Relaxed crystal structures

NiAuB (P4/nmm), relaxed in r2SCAN:
{"group": "P4/nmm", "origin": 2, "cell": {"a": 2.678, "c": 9.468}, "sites": [["Ni", "2c", 0.25, 0.25, 0.154], ["Au", "2c", 0.25, 0.25, 0.6251], ["B", "2c", 0.25, 0.25, 0.9442]]}

NiAuB (Cmcm), relaxed in r2SCAN:
{"group": "Cmcm", "cell": {"a": 2.943, "b": 15.12, "c": 3.03}, "sites": [["Ni", "4c", 0, 0.435, 0.25], ["Au", "4c", 0, 0.1824, 0.25], ["B", "4c", 0, 0.0312, 0.25]]}

NiAuB (Cmcm), relaxed in r2SCAN:
{"group": "Cmcm", "cell": {"a": 2.921, "b": 200.749, "c": 2.959}, "sites": [["B", "4c", 0, 0.0025, 0.25], ["B", "4c", 0, 0.5207, 0.25], ["B", "4c", 0, 0.4843, 0.25], ["B", "4c", 0, 0.0389, 0.25], ["B", "4c", 0, 0.9661, 0.25], ["B", "4c", 0, 0.5571, 0.25], ["B", "4c", 0, 0.4479, 0.25], ["B", "4c", 0, 0.0753, 0.25], ["B", "4c", 0, 0.9297, 0.25], ["B", "4c", 0, 0.5935, 0.25], ["B", "4c", 0, 0.4115, 0.25], ["B", "4c", 0, 0.1117, 0.25], ["B", "4c", 0, 0.8932, 0.25], ["Ni", "4c", 0, 0.4947, 0.25], ["Ni", "4c", 0, 0.9765, 0.25], ["Ni", "4c", 0, 0.0129, 0.25], ["Ni", "4c", 0, 0.4583, 0.25], ["Ni", "4c", 0, 0.5311, 0.25], ["Ni", "4c", 0, 0.9401, 0.25], ["Ni", "4c", 0, 0.0493, 0.25], ["Ni", "4c", 0, 0.4219, 0.25], ["Ni", "4c", 0, 0.5675, 0.25], ["Ni", "4c", 0, 0.9036, 0.25], ["Ni", "4c", 0, 0.0857, 0.25], ["Ni", "4c", 0, 0.3858, 0.25], ["Ni", "4c", 0, 0.6038, 0.25], ["Au", "4c", 0, 0.1232, 0.25], ["Au", "4c", 0, 0.3665, 0.25], ["Au", "4c", 0, 0.1437, 0.25], ["Au", "4c", 0, 0.3462, 0.25], ["Au", "4c", 0, 0.1639, 0.25], ["Au", "4c", 0, 0.326, 0.25], ["Au", "4c", 0, 0.1842, 0.25], ["Au", "4c", 0, 0.3057, 0.25], ["Au", "4c", 0, 0.2044, 0.25], ["Au", "4c", 0, 0.2855, 0.25], ["Au", "4c", 0, 0.2247, 0.25], ["Au", "4c", 0, 0.2652, 0.25], ["Au", "4c", 0, 0.2449, 0.25]]}

NiAuB (P-3m1), relaxed in r2SCAN:
{"group": "P-3m1", "cell": {"a": 3.017, "c": 8.8}, "sites": [["Ni", "2c", 0, 0, 0.1402], ["B", "2d", "1/3", "2/3", -0.0016], ["Au", "2d", "1/3", "2/3", 0.3701]]}

NiB (P63/mmc), relaxed in r2SCAN:
{"group": "P6_3/mmc", "cell": {"a": 3.054, "c": 8.384}, "sites": [["Ni", "4f", "1/3", "2/3", 0.1063], ["B", "2b", 0, 0, 0.25], ["B", "2d", "1/3", "2/3", 0.75]]}

NiAuB (P-3m1), relaxed in r2SCAN:
{"group": "P-3m1", "cell": {"a": 2.976, "c": 9.296}, "sites": [["Ni", "2d", "1/3", "2/3", 0.0979], ["B", "2d", "1/3", "2/3", 0.7995], ["Au", "2d", "1/3", "2/3", 0.3723]]}

NiAuB (Pmmm), relaxed in r2SCAN:
{"group": "Pmmm", "cell": {"a": 2.939, "b": 3.033, "c": 15.085}, "sites": [["Au", "1a", 0, 0, 0], ["Ni", "2t", 0.5, 0.5, 0.1192], ["B", "2q", 0, 0, 0.1528], ["B", "2r", 0, 0.5, 0.216], ["Ni", "2s", 0.5, 0, 0.2507], ["Au", "2r", 0, 0.5, 0.367], ["Au", "1d", 0.5, 0, 0.5]]}

NiB (Pmma), relaxed in r2SCAN:
{"group": "Pmma", "cell": {"a": 2.977, "b": 2.603, "c": 4.387}, "sites": [["B", "2e", 0.25, 0, 0.1148], ["Ni", "2f", 0.25, 0.5, 0.7365]]}

NiAuB (Pmmn), relaxed in r2SCAN:
{"group": "Pmmn", "origin": 2, "cell": {"a": 2.916, "b": 2.968, "c": 46.312}, "sites": [["Ni", "2a", 0.25, 0.25, 0.0626], ["Ni", "2a", 0.25, 0.25, 0.2188], ["Ni", "2a", 0.25, 0.25, 0.9048], ["Ni", "2b", 0.25, 0.75, 0.0163], ["Ni", "2b", 0.25, 0.75, 0.1737], ["Ni", "2b", 0.25, 0.75, 0.8584], ["Au", "2a", 0.25, 0.25, 0.3024], ["Au", "2a", 0.25, 0.25, 0.3902], ["Au", "2a", 0.25, 0.25, 0.478], ["Au", "2a", 0.25, 0.25, 0.5659], ["Au", "2a", 0.25, 0.25, 0.6536], ["Au", "2a", 0.25, 0.25, 0.7421], ["B", "2a", 0.25, 0.25, 0.1076], ["B", "2a", 0.25, 0.25, 0.7919], ["B", "2a", 0.25, 0.25, 0.9498], ["B", "2b", 0.25, 0.75, 0.129], ["B", "2b", 0.25, 0.75, 0.8132], ["B", "2b", 0.25, 0.75, 0.9713]]}
